Relaxed structures from a DFT study of these cases:
- 3-hexyne adsorbed on bare Co(0001)
- the reaction hexyne → C6H9* + H* (by C-H scission; hexyne = 3-hexyne) on bare Co(0001)

They can include metastable forms and reference structures, such as a clean host or a free molecule. Learned potentials proposed many of the starting structures, and made any amorphous part.

A slab (C6Co64H10, net moment 114.3 μB), relaxed in r2SCAN+rVV10 with the first 32 atoms held:
80
Lattice="9.8533 0 0 -4.9267 8.5332 0 0 0 27.5" pbc="T T F"
Co 0 1.422 6
Co 2.463 1.422 6
Co 4.927 1.422 6
Co 7.39 1.422 6
Co -1.232 3.556 6
Co 1.232 3.556 6
Co 3.695 3.556 6
Co 6.158 3.556 6
Co -2.463 5.689 6
Co 0 5.689 6
Co 2.463 5.689 6
Co 4.927 5.689 6
Co -3.695 7.822 6
Co -1.232 7.822 6
Co 1.232 7.822 6
Co 3.695 7.822 6
Co 1.232 0.711 8.001
Co 3.695 0.711 8.001
Co 6.158 0.711 8.001
Co 8.622 0.711 8.001
Co 0 2.844 8.001
Co 2.463 2.844 8.001
Co 4.927 2.844 8.001
Co 7.39 2.844 8.001
Co -1.232 4.978 8.001
Co 1.232 4.978 8.001
Co 3.695 4.978 8.001
Co 6.158 4.978 8.001
Co -2.463 7.111 8.001
Co 0 7.111 8.001
Co 2.463 7.111 8.001
Co 4.927 7.111 8.001
Co 3.691 3.559 10.048
Co 0.004 1.421 10.061
Co 2.46 1.422 10.083
Co 4.913 1.417 10.071
Co 7.384 1.42 10.061
Co -1.242 3.553 10.054
Co 1.227 3.558 10.055
Co 6.151 3.555 10.058
Co -2.465 5.698 10.059
Co -0.002 5.688 10.056
Co 2.465 5.693 10.054
Co 4.932 5.703 10.065
Co -3.688 7.83 10.102
Co -1.238 7.823 10.087
Co 1.229 7.821 10.05
Co 3.707 7.826 10.066
Co 6.142 0.708 11.974
Co 8.605 0.724 11.977
Co 4.914 2.835 11.976
Co 7.385 2.844 11.985
Co -0.004 2.855 11.974
Co 2.461 2.877 11.976
Co -1.23 4.972 11.974
Co 1.237 4.983 11.981
Co 3.703 4.979 11.967
Co 6.159 4.956 11.972
Co 0.022 7.097 11.98
Co 2.468 7.116 11.967
Co 4.93 7.109 12.042
Co 3.656 0.694 12.058
Co 1.198 0.784 12.084
Co -2.435 7.044 12.085
C -3.7 7.854 13.507
C -2.474 8.504 13.521
H 8.656 0.367 14.566
H 3.864 1.179 14.626
H 4.723 6.636 14.582
H -0.069 7.446 14.589
C 3.215 0.313 14.791
C 5.373 7.499 14.762
C 9.458 0.131 15.275
C -0.872 7.677 15.298
H 0.202 1.036 15.403
H -1.47 6.771 15.417
H -3.762 7.183 15.528
H 2.486 0.617 15.552
H 4.069 8.41 16.231
H -0.413 7.923 16.258

A slab (C6Co64H10, net moment 114.3 μB), relaxed in r2SCAN+rVV10 with the first 32 atoms held:
80
Lattice="9.8533 0 0 -4.9267 8.5332 0 0 0 27.5" pbc="T T F"
Co 0 1.422 6
Co 2.463 1.422 6
Co 4.927 1.422 6
Co 7.39 1.422 6
Co -1.232 3.556 6
Co 1.232 3.556 6
Co 3.695 3.556 6
Co 6.158 3.556 6
Co -2.463 5.689 6
Co 0 5.689 6
Co 2.463 5.689 6
Co 4.927 5.689 6
Co -3.695 7.822 6
Co -1.232 7.822 6
Co 1.232 7.822 6
Co 3.695 7.822 6
Co 1.232 0.711 8.001
Co 3.695 0.711 8.001
Co 6.158 0.711 8.001
Co 8.622 0.711 8.001
Co 0 2.844 8.001
Co 2.463 2.844 8.001
Co 4.927 2.844 8.001
Co 7.39 2.844 8.001
Co -1.232 4.978 8.001
Co 1.232 4.978 8.001
Co 3.695 4.978 8.001
Co 6.158 4.978 8.001
Co -2.463 7.111 8.001
Co 0 7.111 8.001
Co 2.463 7.111 8.001
Co 4.927 7.111 8.001
Co 4.924 1.421 10.05
Co 2.46 5.692 10.048
Co 0.007 1.43 10.102
Co 2.458 1.423 10.087
Co 7.402 1.426 10.066
Co -1.227 3.555 10.061
Co 1.229 3.555 10.082
Co 3.682 3.551 10.071
Co 6.153 3.553 10.06
Co -2.473 5.686 10.054
Co -0.004 5.692 10.054
Co 4.92 5.688 10.058
Co -3.696 7.832 10.058
Co -1.234 7.821 10.057
Co 1.234 7.826 10.054
Co 3.701 7.836 10.064
Co 3.717 0.697 11.981
Co 6.164 0.716 11.966
Co 8.626 0.709 12.042
Co 4.91 2.842 11.973
Co 7.374 2.857 11.976
Co -1.235 4.988 11.974
Co 1.23 5.011 11.975
Co 3.683 4.968 11.976
Co 6.154 4.977 11.985
Co -2.461 7.105 11.974
Co 0.006 7.116 11.981
Co 2.471 7.113 11.967
Co 4.928 7.088 11.971
Co 1.26 0.644 12.085
Co 2.424 2.828 12.058
Co -0.033 2.916 12.083
C -0.003 1.454 13.507
C 1.222 2.104 13.523
H 8.415 0.237 14.575
H 3.631 1.048 14.576
H 7.432 2.51 14.555
H 2.629 3.314 14.632
C 9.066 1.098 14.759
C 1.985 2.443 14.793
C 2.833 1.277 15.292
C 8.223 2.263 15.273
H 2.24 0.369 15.417
H -1.031 3.163 15.419
H -0.072 0.779 15.526
H 1.257 2.738 15.558
H 3.301 1.525 16.247
H 7.746 2 16.219

A slab (C6Co64H10, net moment 114.3 μB), relaxed in r2SCAN+rVV10 with the first 32 atoms held:
80
Lattice="9.8533 0 0 -4.9267 8.5332 0 0 0 27.5" pbc="T T F"
Co 0 1.422 6
Co 2.463 1.422 6
Co 4.927 1.422 6
Co 7.39 1.422 6
Co -1.232 3.556 6
Co 1.232 3.556 6
Co 3.695 3.556 6
Co 6.158 3.556 6
Co -2.463 5.689 6
Co 0 5.689 6
Co 2.463 5.689 6
Co 4.927 5.689 6
Co -3.695 7.822 6
Co -1.232 7.822 6
Co 1.232 7.822 6
Co 3.695 7.822 6
Co 1.232 0.711 8.001
Co 3.695 0.711 8.001
Co 6.158 0.711 8.001
Co 8.622 0.711 8.001
Co 0 2.844 8.001
Co 2.463 2.844 8.001
Co 4.927 2.844 8.001
Co 7.39 2.844 8.001
Co -1.232 4.978 8.001
Co 1.232 4.978 8.001
Co 3.695 4.978 8.001
Co 6.158 4.978 8.001
Co -2.463 7.111 8.001
Co 0 7.111 8.001
Co 2.463 7.111 8.001
Co 4.927 7.111 8.001
Co 4.925 1.422 10.048
Co 2.459 5.69 10.048
Co 0.008 1.43 10.107
Co 2.458 1.422 10.085
Co 7.404 1.424 10.068
Co 3.682 3.549 10.068
Co -1.229 3.556 10.057
Co 1.228 3.556 10.082
Co 6.152 3.554 10.06
Co -2.474 5.687 10.055
Co -0.004 5.69 10.057
Co 4.919 5.689 10.057
Co -3.696 7.836 10.064
Co -1.234 7.819 10.055
Co 1.233 7.826 10.053
Co 3.702 7.836 10.064
Co 3.72 0.694 11.974
Co 6.16 0.717 11.965
Co 8.623 0.707 12.047
Co 4.906 2.84 11.976
Co 7.371 2.859 11.973
Co -1.239 4.989 11.973
Co 1.232 5.006 11.981
Co 3.685 4.963 11.972
Co 6.154 4.976 11.987
Co -2.461 7.108 11.977
Co 0.006 7.115 11.981
Co 2.471 7.111 11.96
Co 4.933 7.089 11.969
Co 1.269 0.656 12.103
Co 2.423 2.816 12.052
Co -0.042 2.915 12.078
C 0.011 1.458 13.501
C 1.201 2.166 13.546
H 8.354 0.197 14.392
H 2.173 4.719 14.479
C 9.066 0.976 14.697
H 7.605 2.574 14.72
H 2.96 2.409 14.764
C 1.885 2.596 14.835
C 1.655 4.064 15.19
H 0.596 4.326 15.158
H -0.088 0.477 15.381
C 8.303 2.087 15.409
H 1.51 1.956 15.644
H -0.88 2.852 15.799
H 7.726 1.676 16.24
H 2.041 4.281 16.188

A slab (C6Co64H10, net moment 114.3 μB), relaxed in r2SCAN+rVV10 with the first 32 atoms held:
80
Lattice="9.8533 0 0 -4.9267 8.5332 0 0 0 27.5" pbc="T T F"
Co 0 1.422 6
Co 2.463 1.422 6
Co 4.927 1.422 6
Co 7.39 1.422 6
Co -1.232 3.556 6
Co 1.232 3.556 6
Co 3.695 3.556 6
Co 6.158 3.556 6
Co -2.463 5.689 6
Co 0 5.689 6
Co 2.463 5.689 6
Co 4.927 5.689 6
Co -3.695 7.822 6
Co -1.232 7.822 6
Co 1.232 7.822 6
Co 3.695 7.822 6
Co 1.232 0.711 8.001
Co 3.695 0.711 8.001
Co 6.158 0.711 8.001
Co 8.622 0.711 8.001
Co 0 2.844 8.001
Co 2.463 2.844 8.001
Co 4.927 2.844 8.001
Co 7.39 2.844 8.001
Co -1.232 4.978 8.001
Co 1.232 4.978 8.001
Co 3.695 4.978 8.001
Co 6.158 4.978 8.001
Co -2.463 7.111 8.001
Co 0 7.111 8.001
Co 2.463 7.111 8.001
Co 4.927 7.111 8.001
Co 4.926 1.422 10.045
Co 2.459 5.693 10.049
Co 0.007 1.43 10.102
Co 2.454 1.423 10.088
Co 7.402 1.426 10.065
Co -1.231 3.556 10.058
Co 1.229 3.554 10.085
Co 3.679 3.55 10.072
Co 6.153 3.555 10.059
Co -2.473 5.689 10.054
Co -0.003 5.691 10.056
Co 4.919 5.69 10.057
Co -3.698 7.835 10.065
Co -1.233 7.82 10.054
Co 1.235 7.826 10.055
Co 3.701 7.836 10.062
Co 3.719 0.691 11.969
Co 6.165 0.714 11.965
Co 8.627 0.712 12.037
Co 4.915 2.839 11.968
Co 7.372 2.853 11.976
Co -1.237 4.991 11.973
Co 1.23 5.009 11.98
Co 3.685 4.975 11.973
Co 6.156 4.98 11.984
Co -2.461 7.109 11.978
Co 0.006 7.113 11.982
Co 2.473 7.116 11.97
Co 4.925 7.09 11.973
Co 1.262 0.649 12.102
Co 2.437 2.825 12.062
Co -0.045 2.917 12.076
C -0.023 1.456 13.53
C 1.183 2.135 13.508
H 3.019 2.832 14.394
H 7.154 1.943 14.474
H 8.705 0.046 14.71
C 1.996 2.579 14.709
C 9.107 1.059 14.808
H 1.227 4.601 14.756
C 7.977 2.009 15.195
H -1.544 3.048 15.211
H 2.106 1.713 15.375
C 1.402 3.772 15.448
H -0.001 1.019 15.613
H 0.451 3.522 15.917
H 7.581 1.75 16.179
H 2.089 4.117 16.223

A slab (C6Co64H10, net moment 114.4 μB), relaxed in r2SCAN+rVV10 with the first 32 atoms held:
80
Lattice="9.8533 0 0 -4.9267 8.5332 0 0 0 27.5" pbc="T T F"
Co 0 1.422 6
Co 2.463 1.422 6
Co 4.927 1.422 6
Co 7.39 1.422 6
Co -1.232 3.556 6
Co 1.232 3.556 6
Co 3.695 3.556 6
Co 6.158 3.556 6
Co -2.463 5.689 6
Co 0 5.689 6
Co 2.463 5.689 6
Co 4.927 5.689 6
Co -3.695 7.822 6
Co -1.232 7.822 6
Co 1.232 7.822 6
Co 3.695 7.822 6
Co 1.232 0.711 8.001
Co 3.695 0.711 8.001
Co 6.158 0.711 8.001
Co 8.622 0.711 8.001
Co 0 2.844 8.001
Co 2.463 2.844 8.001
Co 4.927 2.844 8.001
Co 7.39 2.844 8.001
Co -1.232 4.978 8.001
Co 1.232 4.978 8.001
Co 3.695 4.978 8.001
Co 6.158 4.978 8.001
Co -2.463 7.111 8.001
Co 0 7.111 8.001
Co 2.463 7.111 8.001
Co 4.927 7.111 8.001
Co 3.693 3.558 10.048
Co -3.699 7.822 10.048
Co -0.001 1.42 10.06
Co 2.469 1.417 10.067
Co 4.924 1.423 10.083
Co 7.379 1.423 10.059
Co -1.227 3.554 10.055
Co 1.232 3.555 10.057
Co 6.157 3.557 10.057
Co -2.465 5.687 10.054
Co -0.006 5.701 10.062
Co 2.451 5.703 10.065
Co 4.921 5.693 10.052
Co -1.232 7.823 10.084
Co 1.218 7.83 10.108
Co 3.676 7.825 10.068
Co 1.248 0.708 11.975
Co 8.636 0.726 11.974
Co 0 2.843 11.987
Co 2.47 2.829 11.971
Co 4.924 2.874 11.98
Co 7.393 2.855 11.976
Co -1.237 4.974 11.978
Co 1.223 4.954 11.968
Co 3.687 4.977 11.959
Co 6.152 4.984 11.979
Co -2.49 7.095 11.974
Co 2.461 7.108 12.046
Co 4.924 7.117 11.964
Co 3.734 0.683 12.051
Co 6.193 0.781 12.083
Co -0.038 7.053 12.098
C 4.939 0.011 13.55
C 1.215 7.857 13.498
H 2.762 6.631 14.378
H 3.825 2.498 14.535
H 8.349 0.499 14.74
C 2.022 7.381 14.691
H 3.181 0.152 14.78
C 4.245 0.394 14.848
C 4.401 1.867 15.219
H 5.443 2.189 15.16
H 1.338 6.848 15.364
C 2.743 8.509 15.421
H -0.269 8.298 15.647
H 6.969 0.71 15.818
H 4.036 2.048 16.232
H 3.333 8.109 16.248

A slab (C6Co64H10, net moment 114.1 μB), relaxed in r2SCAN+rVV10 with the first 32 atoms held:
80
Lattice="9.8533 0 0 -4.9267 8.5332 0 0 0 27.5" pbc="T T F"
Co 0 1.422 6
Co 2.463 1.422 6
Co 4.927 1.422 6
Co 7.39 1.422 6
Co -1.232 3.556 6
Co 1.232 3.556 6
Co 3.695 3.556 6
Co 6.158 3.556 6
Co -2.463 5.689 6
Co 0 5.689 6
Co 2.463 5.689 6
Co 4.927 5.689 6
Co -3.695 7.822 6
Co -1.232 7.822 6
Co 1.232 7.822 6
Co 3.695 7.822 6
Co 1.232 0.711 8.001
Co 3.695 0.711 8.001
Co 6.158 0.711 8.001
Co 8.622 0.711 8.001
Co 0 2.844 8.001
Co 2.463 2.844 8.001
Co 4.927 2.844 8.001
Co 7.39 2.844 8.001
Co -1.232 4.978 8.001
Co 1.232 4.978 8.001
Co 3.695 4.978 8.001
Co 6.158 4.978 8.001
Co -2.463 7.111 8.001
Co 0 7.111 8.001
Co 2.463 7.111 8.001
Co 4.927 7.111 8.001
Co 0 1.423 10.047
Co -2.472 5.692 10.049
Co -0.001 5.687 10.049
Co 1.232 7.826 10.045
Co 2.469 1.421 10.1
Co 4.9 1.419 10.092
Co 7.382 1.424 10.055
Co -1.241 3.554 10.051
Co 1.234 3.554 10.059
Co 3.695 3.559 10.051
Co 6.145 3.553 10.067
Co 2.469 5.693 10.057
Co 4.924 5.703 10.074
Co -3.692 7.826 10.085
Co -1.239 7.835 10.084
Co 3.708 7.826 10.066
Co 6.147 0.712 11.973
Co 8.595 0.723 11.968
Co 1.184 0.79 12.05
Co 4.917 2.849 12.029
Co 7.382 2.846 11.981
Co -0.008 2.854 11.965
Co 2.444 2.88 12.015
Co -1.237 4.97 11.969
Co 1.223 4.99 11.977
Co 3.697 4.994 12.008
Co 6.16 4.961 11.973
Co -2.444 7.042 12.046
Co 0.024 7.091 11.958
Co 2.47 7.114 11.958
Co 3.705 0.685 12.121
Co 4.929 7.114 12.054
H 3.674 3.612 13.036
C 2.432 0.026 13.48
C -3.681 7.852 13.49
C 3.531 0.553 14.195
H -0.381 7.209 14.539
H 3.423 1.567 14.577
H 4.625 6.816 14.584
H 9.14 0.744 14.838
C 5.454 7.506 14.783
H 5.474 0.104 15.021
C -0.456 8.209 14.978
H -3.692 6.965 15.423
C 0.001 0.22 15.482
H 0.812 0.915 15.708
H -0.814 8.095 16.01
H 4.424 8.491 16.414
